Relaxed structures from a DFT study of Cd on C's site in C (Fd-3m)

They can include metastable forms and reference structures, such as a clean host or a free molecule. Learned potentials proposed many of the starting structures, and made any amorphous part.

A periodic cell (C255Cd, charge +1, net moment 3 μB), relaxed in HSE06:
256
Lattice="-7.0907 7.0907 7.0907 7.0907 -7.0907 7.0907 7.0907 7.0907 -7.0907" pbc="T T T"
C 7.098 7.047 -7.047
C 6.206 6.184 -6.183
C 7.091 5.306 -5.306
C 5.321 7.089 -5.312
C 6.205 4.427 -4.426
C 9.745 4.432 -4.431
C 4.437 6.208 -4.431
C 7.976 6.201 -4.426
C 3.553 3.548 -3.548
C 7.088 3.543 -3.543
C 10.62 3.543 -3.542
C 5.32 5.318 -3.544
C 8.857 5.32 -3.541
C 3.556 7.103 -3.546
C 2.669 2.659 -2.659
C 6.204 2.659 -2.659
C 9.738 2.659 -2.659
C 4.435 4.432 -2.66
C 7.972 4.432 -2.657
C 2.679 6.225 -2.661
C 6.204 6.204 -2.659
C 4.436 7.982 -2.66
C 2.658 9.75 -2.659
C 3.553 1.77 -1.769
C 7.088 1.775 -1.774
C 10.62 1.775 -1.775
C 1.787 3.543 -1.775
C 5.319 3.543 -1.774
C 8.854 3.548 -1.769
C 3.55 5.32 -1.776
C 7.087 5.318 -1.773
C 5.318 7.091 -1.775
C 3.545 8.864 -1.775
C 1.772 10.634 -1.773
C 2.679 0.877 -0.876
C 6.205 0.892 -0.891
C 9.744 0.886 -0.886
C 4.435 2.658 -0.885
C 7.972 2.66 -0.885
C 2.663 4.432 -0.886
C 6.203 4.427 -0.891
C 9.729 4.442 -0.876
C 0.885 6.209 -0.886
C 4.432 6.201 -0.892
C 7.971 6.208 -0.887
C 2.654 7.978 -0.892
C 6.203 7.977 -0.89
C 4.43 9.749 -0.89
C 2.662 11.517 -0.887
C 0.895 13.275 -0.876
C 13.311 0.839 -0.839
C 0.933 2.643 -0.839
C 11.475 2.675 -0.839
C 3.556 -0.006 0.007
C 7.091 0.012 -0.011
C 10.638 0.003 -0.002
C 1.815 1.765 0.044
C 5.32 1.773 0.001
C 8.857 1.776 0.002
C -0.003 3.543 0.016
C 3.55 3.542 0.002
C 7.087 3.545 0.001
C 10.592 3.553 0.044
C 1.769 5.315 -0.002
C 5.317 5.306 -0.011
C 8.851 5.324 0.007
C 3.538 7.084 -0.011
C 7.086 7.089 -0.005
C 1.76 8.863 -0.011
C 5.314 8.86 -0.008
C -0.001 10.634 0.001
C 3.543 10.633 -0.005
C 1.778 12.397 0.007
C 2.663 -0.891 0.891
C 6.206 -0.865 0.866
C 9.753 -0.882 0.882
C 0.895 0.876 0.907
C 4.437 0.887 0.891
C 7.976 0.892 0.883
C 11.522 0.887 0.891
C -0.887 2.659 0.898
C 2.679 2.657 0.908
C 6.204 2.659 0.887
C 9.728 2.661 0.908
C 0.885 4.432 0.891
C 4.432 4.426 0.883
C 7.971 4.431 0.891
C -0.889 6.225 0.908
C 2.654 6.2 0.882
C 6.202 6.184 0.866
C 0.88 7.978 0.883
C 4.421 7.967 0.866
C -0.887 9.75 0.887
C 2.637 9.748 0.866
C 0.885 11.517 0.891
C 7.098 -1.729 1.73
C 5.309 7.047 1.73
C 3.501 8.855 1.73
C 3.547 -1.775 1.776
C 10.647 -1.766 1.767
C 1.778 -0.006 1.785
C 5.321 0.005 1.771
C 8.869 0.012 1.767
C 0.002 1.77 1.782
C 3.556 1.772 1.785
C 7.089 1.775 1.773
C 10.634 1.776 1.778
C -1.776 3.548 1.782
C 1.774 3.542 1.778
C 5.318 3.543 1.773
C 8.851 3.546 1.785
C -0.004 5.32 1.778
C 3.538 5.306 1.767
C 7.086 5.313 1.771
C -1.774 7.102 1.785
C 1.76 7.084 1.767
C -0.003 8.864 1.773
C -1.771 10.636 1.773
C 1.767 10.633 1.771
C 6.22 -2.612 2.612
C 9.769 -2.649 2.65
C 7.986 -0.866 2.65
C 4.421 6.184 2.65
C 6.187 7.93 2.612
C 2.638 7.967 2.65
C 4.384 9.733 2.612
C 4.431 -0.882 2.66
C -0.886 0.886 2.663
C 2.662 0.887 2.665
C 6.205 0.89 2.659
C 9.753 0.892 2.66
C -2.66 2.66 2.663
C 0.886 2.658 2.663
C 4.436 2.658 2.665
C 7.971 2.66 2.665
C -0.888 4.432 2.663
C 2.654 4.426 2.66
C 6.203 4.428 2.659
C 9.745 4.431 2.665
C -2.659 6.208 2.665
C 0.88 6.201 2.66
C 7.976 6.2 2.66
C -0.888 7.982 2.665
C 0.882 9.749 2.659
C -2.656 9.751 2.659
C 7.311 -3.324 3.324
C 5.096 8.642 3.324
C 5.32 -1.757 3.548
C 8.906 -1.729 3.538
C -0.001 0 3.548
C 3.543 0.005 3.549
C 7.093 0.009 3.543
C -1.771 1.775 3.548
C 1.772 1.773 3.548
C 5.319 1.774 3.548
C 8.863 1.775 3.546
C -3.546 3.545 3.548
C -0.003 3.543 3.548
C 3.545 3.543 3.546
C 7.088 3.544 3.548
C -1.773 5.318 3.548
C 1.76 5.306 3.545
C 5.314 5.309 3.543
C 8.864 5.313 3.549
C 3.501 7.047 3.538
C -3.541 7.089 3.549
C -0.003 7.091 3.546
C 7.088 7.075 3.548
C -1.772 8.866 3.548
C 1.763 8.86 3.543
Cd 6.203 -4.432 4.432
C 4.384 -2.612 4.449
C 8.023 -2.612 4.416
C 2.637 -0.865 4.434
C 6.204 -0.875 4.432
C 0.88 0.892 4.433
C 4.43 0.89 4.433
C 7.977 0.89 4.431
C -0.887 2.659 4.432
C 2.658 2.659 4.432
C 6.204 2.659 4.432
C -2.655 4.427 4.433
C 0.88 4.427 4.431
C 4.43 4.428 4.431
C 7.977 4.428 4.433
C -4.412 6.184 4.434
C -0.887 6.204 4.432
C 2.637 6.184 4.43
C 6.204 6.193 4.432
C 4.384 7.93 4.416
C -2.656 7.977 4.433
C 0.882 7.977 4.431
C 7.087 -1.757 5.316
C 3.501 -1.729 5.327
C 1.76 0.012 5.319
C 5.314 0.009 5.322
C 8.864 0.005 5.315
C -0.003 1.775 5.317
C 3.545 1.775 5.318
C 7.088 1.774 5.316
C -1.771 3.543 5.317
C 1.772 3.545 5.316
C 5.319 3.544 5.316
C -3.534 5.306 5.319
C -0.001 5.318 5.316
C 3.543 5.313 5.315
C 7.093 5.309 5.322
C -5.275 7.047 5.327
C -1.771 7.091 5.318
C 1.767 7.089 5.315
C 5.32 7.075 5.316
C 7.311 -5.539 5.54
C 5.096 -3.324 5.54
C 4.421 -0.866 6.215
C 2.654 0.892 6.204
C 6.202 0.89 6.205
C 0.886 2.66 6.201
C 4.436 2.66 6.2
C 7.971 2.658 6.2
C -0.886 4.432 6.201
C 2.662 4.431 6.199
C 6.205 4.428 6.205
C -2.654 6.201 6.204
C 0.885 6.208 6.199
C 4.431 6.2 6.205
C 6.187 -2.612 6.252
C 5.32 -5.316 7.106
C 5.309 -1.729 7.135
C 3.538 0.012 7.098
C 7.086 0.005 7.093
C 1.774 1.776 7.086
C 5.318 1.775 7.091
C 0.002 3.548 7.082
C 3.556 3.546 7.079
C -1.77 5.32 7.086
C 1.778 5.325 7.079
C 5.321 5.313 7.093
C 4.421 -2.649 7.998
C 2.654 -0.882 7.982
C 0.886 0.886 7.973
C 4.432 0.892 7.981
C -0.887 2.659 7.966
C 2.679 2.661 7.957
C -2.66 4.432 7.973
C 0.895 4.442 7.957
C 4.437 4.431 7.974
C -0.003 1.775 8.849
C -1.771 3.543 8.849
C 1.815 3.553 8.82
C 3.538 -1.766 8.876
C 1.769 0.003 8.867
C 3.55 1.776 8.862
C 0.933 2.675 9.703
C 2.663 0.886 9.75
C 1.787 1.775 10.639
C 0.933 0.839 11.539

A periodic cell (C255Cd, net moment 2 μB), relaxed in HSE06:
256
Lattice="-7.0907 7.0907 7.0907 7.0907 -7.0907 7.0907 7.0907 7.0907 -7.0907" pbc="T T T"
C 7.096 7.053 -7.054
C 6.206 6.186 -6.186
C 7.09 5.308 -5.308
C 5.32 7.09 -5.314
C 6.205 4.427 -4.427
C 9.747 4.431 -4.429
C 4.436 6.208 -4.432
C 7.975 6.202 -4.427
C 3.553 3.548 -3.549
C 7.089 3.544 -3.543
C 10.625 3.549 -3.535
C 5.319 5.318 -3.545
C 8.857 5.322 -3.541
C 3.555 7.101 -3.545
C 3.545 10.635 -3.542
C 6.204 2.66 -2.658
C 9.741 2.661 -2.657
C 4.434 4.432 -2.661
C 7.973 4.433 -2.658
C 2.677 6.222 -2.661
C 6.203 6.205 -2.66
C 4.435 7.981 -2.66
C 2.658 9.749 -2.658
C 3.553 1.769 -1.77
C 7.089 1.775 -1.774
C 10.625 1.783 -1.769
C 1.785 3.541 -1.777
C 5.319 3.543 -1.775
C 8.855 3.55 -1.768
C 3.548 5.319 -1.776
C 7.087 5.318 -1.774
C 5.317 7.09 -1.776
C 3.544 8.863 -1.774
C 1.772 10.633 -1.772
C 6.205 0.891 -0.89
C 9.746 0.889 -0.887
C 4.434 2.657 -0.886
C 7.973 2.66 -0.885
C 2.661 4.43 -0.888
C 6.202 4.425 -0.893
C 9.726 4.444 -0.874
C 4.431 6.2 -0.892
C 7.969 6.209 -0.888
C 2.655 7.977 -0.891
C 6.202 7.976 -0.891
C 4.431 9.748 -0.889
C 2.663 11.516 -0.886
C 0.897 13.276 -0.879
C 0.926 2.641 -0.85
C 11.46 2.698 -0.825
C 3.556 -0.006 0.006
C 7.09 0.01 -0.01
C 10.638 0.004 -0.003
C 1.81 1.767 0.037
C 5.319 1.773 0
C 8.857 1.777 0.005
C -0.011 3.549 0.01
C 3.548 3.542 0.001
C 7.087 3.544 0
C 1.768 5.315 -0.003
C 5.317 5.304 -0.014
C 8.85 5.324 0.006
C -0.005 7.097 0.004
C 3.539 7.085 -0.011
C 7.087 7.087 -0.007
C 1.762 8.863 -0.01
C 5.315 8.86 -0.008
C -0.001 10.634 0
C 3.544 10.632 -0.004
C 1.778 12.398 0.006
C 10.583 3.549 0.053
C 2.663 -0.891 0.891
C 6.206 -0.868 0.868
C 9.754 -0.882 0.882
C 0.894 0.879 0.903
C 4.436 0.886 0.89
C 7.975 0.891 0.884
C 11.522 0.889 0.889
C -0.889 2.661 0.894
C 2.677 2.657 0.905
C 6.203 2.658 0.887
C 9.72 2.664 0.915
C 0.883 4.431 0.889
C 4.431 4.425 0.882
C 7.969 4.43 0.891
C -0.892 6.233 0.915
C 2.654 6.2 0.882
C 6.201 6.179 0.862
C 0.881 7.978 0.884
C 4.424 7.966 0.867
C 2.64 9.747 0.868
C -0.886 9.75 0.887
C 0.886 11.517 0.89
C 7.096 -1.736 1.735
C 5.316 7.043 1.725
C 3.508 8.858 1.735
C 3.548 -1.776 1.777
C 10.646 -1.767 1.767
C 1.777 -0.005 1.782
C 5.32 0.003 1.772
C 8.868 0.009 1.768
C 0 1.772 1.778
C 3.555 1.772 1.783
C 7.088 1.774 1.774
C 10.631 1.777 1.779
C -1.778 3.55 1.781
C 1.772 3.543 1.776
C 5.317 3.542 1.773
C 8.846 3.544 1.789
C -0.005 5.322 1.779
C 3.539 5.307 1.767
C 7.087 5.311 1.77
C -1.772 7.107 1.789
C 1.763 7.086 1.768
C -0.002 8.865 1.774
C -1.77 10.636 1.772
C 1.769 10.634 1.772
C 4.424 6.185 2.648
C 6.19 7.922 2.604
C 4.395 9.732 2.619
C 4.432 -0.884 2.662
C 7.984 -0.87 2.651
C -0.887 0.887 2.661
C 2.661 0.888 2.664
C 6.204 0.888 2.66
C 9.752 0.891 2.661
C -2.661 2.66 2.663
C 0.885 2.659 2.661
C 4.435 2.658 2.664
C 7.968 2.66 2.667
C -0.888 4.433 2.663
C 2.655 4.427 2.659
C 6.202 4.427 2.659
C 9.744 4.43 2.666
C -2.658 6.209 2.666
C 0.881 6.202 2.661
C 7.978 6.197 2.658
C -0.888 7.985 2.667
C 2.642 7.969 2.651
C 0.884 9.75 2.66
C -2.655 9.751 2.659
C 5.127 8.64 3.322
C 8.901 -1.736 3.54
C -0.002 0.001 3.547
C 3.54 0.006 3.549
C 7.091 0.005 3.545
C -1.772 1.775 3.547
C 1.771 1.775 3.547
C 5.319 1.774 3.548
C 8.861 1.774 3.547
C -0.003 3.544 3.547
C 3.545 3.543 3.545
C 7.087 3.543 3.549
C -1.772 5.318 3.548
C 1.762 5.308 3.545
C 5.315 5.31 3.542
C 8.866 5.311 3.549
C -3.539 7.087 3.549
C -0.002 7.092 3.547
C 3.508 7.053 3.54
C 7.092 7.073 3.543
C -1.771 8.867 3.549
C 1.766 8.862 3.545
C 5.314 -1.763 3.556
C 8.017 -2.623 4.414
C 2.63 -0.858 4.437
C 6.202 -0.879 4.434
C 0.878 0.894 4.432
C 4.43 0.89 4.433
C 7.976 0.888 4.432
C -0.888 2.66 4.432
C 2.658 2.66 4.431
C 6.203 2.659 4.432
C -2.653 4.425 4.433
C 0.881 4.427 4.431
C 4.431 4.429 4.43
C 7.977 4.427 4.433
C -4.407 6.179 4.434
C -0.886 6.205 4.432
C 2.64 6.186 4.429
C 6.206 6.194 4.43
C 4.395 7.937 4.414
C -2.655 7.976 4.433
C 0.884 7.978 4.432
C -4.422 9.748 4.43
Cd 6.181 -4.408 4.455
C 4.37 -2.598 4.471
C 7.08 -1.763 5.321
C 3.493 -1.721 5.322
C 1.756 0.016 5.317
C 5.313 0.008 5.323
C 8.863 0.003 5.316
C -0.004 1.776 5.315
C 3.545 1.776 5.317
C 7.088 1.774 5.317
C -1.771 3.543 5.317
C 1.772 3.546 5.315
C 5.32 3.544 5.316
C -3.532 5.304 5.319
C -0.001 5.318 5.316
C 3.544 5.314 5.314
C 7.094 5.31 5.32
C -5.27 7.043 5.32
C -1.77 7.09 5.318
C 1.769 7.09 5.316
C 5.322 7.079 5.314
C 5.094 -3.324 5.541
C 4.419 -0.863 6.217
C 7.973 -0.884 6.204
C 2.654 0.893 6.203
C 6.203 0.89 6.206
C 0.886 2.661 6.2
C 4.438 2.661 6.198
C 7.972 2.658 6.2
C -0.885 4.432 6.201
C 2.663 4.432 6.198
C 6.205 4.429 6.205
C -2.653 6.2 6.205
C 0.886 6.208 6.199
C 4.433 6.202 6.203
C 6.222 7.937 6.241
C -4.413 7.966 6.212
C 6.164 -2.598 6.266
C 5.314 -5.308 7.101
C 5.314 -1.721 7.143
C 3.539 0.013 7.097
C 1.775 1.776 7.084
C 5.319 1.776 7.091
C 0.003 3.548 7.083
C 3.559 3.546 7.077
C -1.77 5.319 7.087
C 1.778 5.324 7.08
C 5.321 5.314 7.092
C 4.419 -2.647 8
C 2.654 -0.882 7.981
C 0.887 0.885 7.97
C 4.432 0.893 7.982
C -0.885 2.657 7.967
C 2.684 2.661 7.952
C -2.658 4.43 7.975
C 0.897 4.439 7.958
C 4.437 4.432 7.972
C 0.002 1.771 8.845
C 1.821 3.547 8.815
C 3.539 -1.767 8.876
C 1.771 0.001 8.865
C 3.552 1.776 8.86
C -1.769 3.541 8.851
C 2.666 0.885 9.749
C 0.942 2.673 9.694
C 2.678 4.439 9.739
C -0.869 4.468 9.709
C 0.224 3.735 10.412
C 1.79 1.77 10.634
C 0.941 0.831 11.536
C 0.224 1.549 12.599

A periodic cell (C255Cd, charge -1, net moment 1 μB), relaxed in HSE06:
256
Lattice="-7.0907 7.0907 7.0907 7.0907 -7.0907 7.0907 7.0907 7.0907 -7.0907" pbc="T T T"
C 6.204 6.201 -6.202
C 5.323 7.078 -5.311
C 4.433 6.197 -4.43
C 6.26 7.917 -4.399
C 5.322 5.31 -3.541
C 3.552 7.078 -3.54
C 5.521 8.626 -3.342
C 4.433 4.428 -2.658
C 7.982 4.425 -2.659
C 2.661 6.201 -2.659
C 6.215 6.182 -2.648
C 4.464 7.917 -2.603
C 3.547 1.774 -1.774
C 1.788 3.545 -1.789
C 5.318 3.543 -1.772
C 8.862 3.543 -1.777
C 3.549 5.312 -1.768
C 7.096 5.306 -1.767
C 1.775 7.094 -1.774
C 3.545 8.864 -1.763
C 5.317 7.04 -1.722
C 2.66 0.892 -0.883
C 0.914 2.664 -0.915
C 4.432 2.658 -0.886
C 7.959 2.657 -0.904
C 2.665 4.431 -0.891
C 6.204 4.425 -0.881
C 0.89 6.209 -0.891
C 4.436 6.176 -0.858
C 2.66 7.979 -0.883
C 6.212 7.966 -0.867
C 4.429 9.748 -0.881
C 0.857 9.755 -0.858
C 2.647 11.531 -0.867
C -0.002 0.003 0.003
C 3.546 0.012 0.012
C 1.778 1.776 -0.004
C 5.316 1.773 0.001
C 8.827 1.772 -0.036
C 3.547 3.544 0.001
C 7.086 3.543 0
C 1.783 5.323 -0.005
C 5.317 5.302 0.016
C 0.004 7.102 -0.005
C 3.548 7.087 0.006
C 1.768 8.866 0.006
C 5.319 8.86 0.006
C -0.016 10.635 0.016
C 3.542 10.638 0.006
C 11.511 0.85 0.849
C 9.712 2.648 0.85
C 2.66 -0.883 0.892
C 0.89 0.888 0.888
C 4.43 0.893 0.892
C 7.961 0.88 0.88
C 2.661 2.66 0.886
C 6.201 2.658 0.887
C 0.905 4.44 0.875
C 4.433 4.424 0.894
C 7.973 4.432 0.889
C 2.664 6.208 0.888
C 6.203 6.2 0.893
C 0.889 7.983 0.888
C 4.432 7.977 0.889
C -0.895 9.751 0.894
C 2.658 9.751 0.889
C 0.881 11.521 0.893
C 10.431 1.568 1.567
C 3.547 -1.773 1.774
C 1.778 -0.004 1.776
C 5.316 0.001 1.773
C 8.827 -0.036 1.772
C 0.009 1.773 1.773
C 3.546 1.775 1.775
C 7.084 1.772 1.772
C 1.778 3.547 1.769
C 5.316 3.543 1.777
C 8.85 3.551 1.78
C 3.546 5.317 1.775
C 7.084 5.323 1.777
C 0.04 5.358 1.77
C 1.784 7.103 1.774
C 5.316 7.092 1.775
C -0.001 8.865 1.774
C 3.547 8.866 1.774
C -1.776 10.634 1.777
C 1.773 10.635 1.775
C 0.004 12.402 1.777
C 9.712 0.85 2.648
C -0.845 4.474 2.622
C 0.914 -0.915 2.664
C 4.432 -0.886 2.658
C 7.959 -0.904 2.657
C 2.661 0.886 2.66
C 6.201 0.887 2.658
Cd -2.636 2.683 2.683
C 0.891 2.657 2.657
C 4.431 2.66 2.66
C 7.969 2.661 2.661
C 2.66 4.432 2.658
C 6.2 4.433 2.661
C 9.689 4.488 2.692
C 0.907 6.226 2.654
C 4.43 6.205 2.66
C -0.887 7.979 2.658
C 2.664 7.983 2.658
C -2.659 9.75 2.66
C 0.886 9.749 2.66
C -0.886 11.519 2.661
C 1.788 -1.788 3.544
C 5.318 -1.772 3.542
C 8.862 -1.777 3.543
C 0.05 -0.051 3.544
C 3.547 0.001 3.544
C 7.086 0 3.543
C 1.778 1.77 3.547
C 5.316 1.777 3.543
C 0.004 3.539 3.539
C 3.545 3.544 3.544
C 7.082 3.55 3.55
C -1.78 5.323 3.539
C 1.775 5.32 3.542
C 5.315 5.319 3.546
C 0.001 7.094 3.542
C 3.545 7.092 3.544
C -1.775 8.864 3.544
C 1.773 8.864 3.544
C -3.542 10.634 3.543
C 0 10.633 3.546
C 8.85 1.78 3.551
C 10.398 3.75 3.749
C 4.433 -2.658 4.428
C 7.982 -2.659 4.425
C 2.665 -0.89 4.43
C 6.204 -0.881 4.425
C 0.905 0.875 4.44
C 4.433 0.895 4.424
C 7.973 0.889 4.432
C 2.66 2.658 4.432
C 6.2 2.661 4.433
C 0.885 4.428 4.428
C 4.429 4.428 4.427
C 7.954 4.443 4.443
C -0.891 6.204 4.428
C 2.658 6.201 4.427
C 6.197 6.21 4.432
C -2.66 7.979 4.432
C 0.882 7.977 4.427
C 4.43 7.978 4.429
C -0.891 9.748 4.428
C 2.659 9.749 4.429
C -4.424 9.751 4.424
C -0.845 2.622 4.474
C 9.689 2.692 4.488
C -2.696 4.474 4.474
C 5.322 -3.541 5.31
C 3.549 -1.768 5.312
C 7.096 -1.766 5.306
C 1.783 -0.005 5.323
C 5.317 0.016 5.302
C 3.546 1.775 5.317
C 7.084 1.777 5.322
C -1.78 3.539 5.323
C 1.775 3.542 5.319
C 5.315 3.546 5.319
C -0.005 5.313 5.313
C 3.545 5.308 5.308
C 7.078 5.324 5.324
C -5.324 7.102 5.323
C -1.776 7.094 5.319
C 1.767 7.086 5.309
C 5.315 7.09 5.314
C -0.01 8.863 5.308
C 3.544 8.863 5.312
C 0.04 1.77 5.358
C 8.812 3.545 5.368
C -3.549 5.358 5.358
C 6.204 -6.202 6.201
C 4.433 -4.429 6.196
C 2.661 -2.659 6.201
C 6.215 -2.648 6.182
C 0.89 -0.891 6.209
C 4.436 -0.858 6.176
C 2.664 0.888 6.208
C 6.203 0.893 6.2
C 0.907 2.654 6.226
C 4.43 2.66 6.205
C -0.891 4.428 6.203
C 2.658 4.427 6.201
C 6.197 4.432 6.21
C -6.209 6.209 6.209
C -2.665 6.226 6.226
C 0.881 6.2 6.2
C 4.429 6.187 6.186
C -0.891 7.977 6.201
C 2.652 7.97 6.189
C 7.14 -3.546 7.039
C 5.317 -1.722 7.039
C 5.323 -5.311 7.078
C 3.552 -3.54 7.078
C 1.775 -1.774 7.094
C 0.004 -0.005 7.101
C 3.548 0.007 7.087
C 1.784 1.774 7.103
C 5.316 1.775 7.092
C 0.001 3.542 7.094
C 3.545 3.544 7.091
C -5.324 5.323 7.101
C -1.776 5.32 7.094
C 1.767 5.31 7.086
C 5.315 5.314 7.09
C -0.009 7.086 7.086
C 3.544 7.055 7.054
C 6.26 -4.399 7.917
C 4.464 -2.603 7.917
C 2.66 -0.882 7.978
C 6.212 -0.867 7.965
C 0.889 0.888 7.982
C 4.432 0.89 7.977
C -0.887 2.658 7.979
C 2.664 2.658 7.983
C -2.66 4.432 7.979
C 0.882 4.427 7.977
C 4.43 4.429 7.978
C -0.891 6.201 7.977
C 2.652 6.189 7.97
C 5.521 -3.341 8.626
C 3.545 -1.762 8.864
C 1.768 0.007 8.866
C 5.319 0.006 8.86
C -0.001 1.775 8.865
C 3.547 1.774 8.866
C -1.775 3.544 8.864
C 1.773 3.544 8.864
C -0.01 5.309 8.863
C 3.544 5.312 8.863
C 4.429 -0.881 9.748
C -2.659 2.66 9.75
C 0.886 2.66 9.749
C -0.891 4.428 9.748
C 2.659 4.429 9.749
C 0.857 -0.858 9.755
C -0.895 0.895 9.751
C 2.658 0.89 9.751
C -4.424 4.424 9.751
C 1.721 -1.722 10.635
C -0.016 0.016 10.635
C 3.542 0.006 10.638
C -1.776 1.777 10.634
C 1.773 1.775 10.634
C -3.542 3.543 10.634
C 0 3.546 10.633
C 2.647 -0.867 11.531
C 0.881 0.893 11.521
C -0.886 2.661 11.519
C 0.004 1.777 12.402
